Relaxed structures: Im-3m Ra(100) on P21/c La2SiO5(100)

2 cells of Ra(100) on 1 of La2SiO5(100), with [011] along [001]; the film is strained by +2.1% and −4.6% in the plane and +3.0% along its normal. The learned potential PET-MAD placed the film on the substrate, for up to three pairs of terminations. DFT then relaxed up to 6 Å on each side of the interface, with the rest of the substrate held and the rest of the film rigid, and the same atoms of each slab alone.

The interface (La24O60Ra10Si12), relaxed in r2SCAN+rVV10:
106
Lattice="7.0117 0 0 0 7.5015 0 0 0 50.4" pbc="T T F"
O 6.694 1.685 6.619
O 3.188 2.057 6.609
O 5.381 4.184 6.569
La 3.077 4.416 6.588
La 6.583 6.833 6.586
O 1.875 7.061 6.567
Si 2.995 0.573 7.199
Si 6.502 3.172 7.204
O 0.812 4.177 7.236
O 4.316 7.069 7.236
O 2.751 0.82 8.842
O 6.256 2.931 8.847
O 3.131 4.634 8.839
O 6.638 6.611 8.838
La 0.793 4.695 9.722
La 4.298 6.557 9.721
La 0.518 1.007 9.965
La 4.025 2.742 9.969
O 5.261 0.927 10.85
O 1.755 2.817 10.852
O 5.526 4.762 10.92
O 2.02 6.491 10.919
O 0.614 0.531 12.432
O 4.12 3.22 12.432
Si 5.333 4.335 12.483
Si 1.827 6.917 12.483
O 3.093 0.281 13.061
O 6.598 3.47 13.061
La 5.428 1.155 13.278
La 1.922 2.596 13.278
O 1.589 5.646 13.438
O 5.095 5.607 13.438
O 0.286 1.856 15.069
O 3.792 1.895 15.069
La 6.964 4.905 15.228
La 3.458 6.347 15.228
O 2.288 4.032 15.446
O 5.793 7.221 15.446
Si 0.047 0.585 16.024
Si 3.553 3.166 16.024
O 4.766 4.281 16.075
O 1.26 6.971 16.075
O 6.862 0.994 17.6
O 3.356 2.757 17.6
O 0.116 4.699 17.656
O 3.622 6.553 17.656
La 4.862 4.686 18.549
La 1.357 6.566 18.549
La 4.567 0.935 18.752
La 1.062 2.816 18.752
O 2.303 0.948 19.644
O 5.808 2.802 19.644
O 2.568 4.744 19.7
O 6.074 6.508 19.7
O 4.664 0.531 21.226
O 1.158 3.22 21.226
Si 2.371 4.335 21.277
Si 5.877 6.917 21.277
O 0.131 0.281 21.855
O 3.637 3.47 21.855
La 2.466 1.155 22.072
La 5.972 2.596 22.072
O 2.132 5.607 22.232
O 5.638 5.646 22.232
O 0.83 1.895 23.862
O 4.335 1.856 23.862
La 4.002 4.905 24.022
La 0.496 6.347 24.022
O 6.337 4.032 24.24
O 2.831 7.221 24.24
Si 4.097 0.585 24.818
Si 0.591 3.166 24.818
O 1.804 4.281 24.869
O 5.31 6.971 24.869
O 3.901 0.999 26.394
O 0.396 2.752 26.394
O 4.181 4.673 26.447
O 0.676 6.58 26.447
La 1.909 4.723 27.311
La 5.414 6.529 27.311
La 1.615 0.945 27.6
La 5.121 2.806 27.6
O 6.313 0.9 28.465
O 2.807 2.851 28.465
O 6.689 4.683 28.49
O 3.183 6.569 28.49
O 1.624 0.41 30.039
O 5.13 3.341 30.038
Si 6.439 4.354 30.09
Si 2.933 6.898 30.09
O 4.059 0.391 30.752
La 6.404 0.689 30.803
La 2.898 3.062 30.803
O 0.553 3.358 30.751
O 2.753 5.527 30.925
O 6.26 5.724 30.925
Ra 6.699 4.178 33.378
Ra 3.192 7.072 33.378
Ra 6.683 0.177 36.139
Ra 3.175 3.577 36.143
Ra 3.174 0.001 38.756
Ra 6.68 3.752 38.756
Ra 6.677 0.008 41.459
Ra 3.171 3.758 41.459
Ra 3.178 0.008 44.426
Ra 6.684 3.759 44.426

The strained slab of Im-3m Ra(100) alone (Ra10), relaxed in r2SCAN+rVV10:
10
Lattice="7.0117 0 0 0 7.5015 0 0 0 25.6" pbc="T T F"
Ra 3.172 0.003 7.118
Ra 6.678 3.754 7.118
Ra 6.671 0.003 10.1
Ra 3.165 3.754 10.1
Ra 6.673 3.746 12.812
Ra 3.167 7.497 12.812
Ra 6.67 0.002 15.515
Ra 3.164 3.752 15.515
Ra 3.171 0.002 18.482
Ra 6.677 3.753 18.482
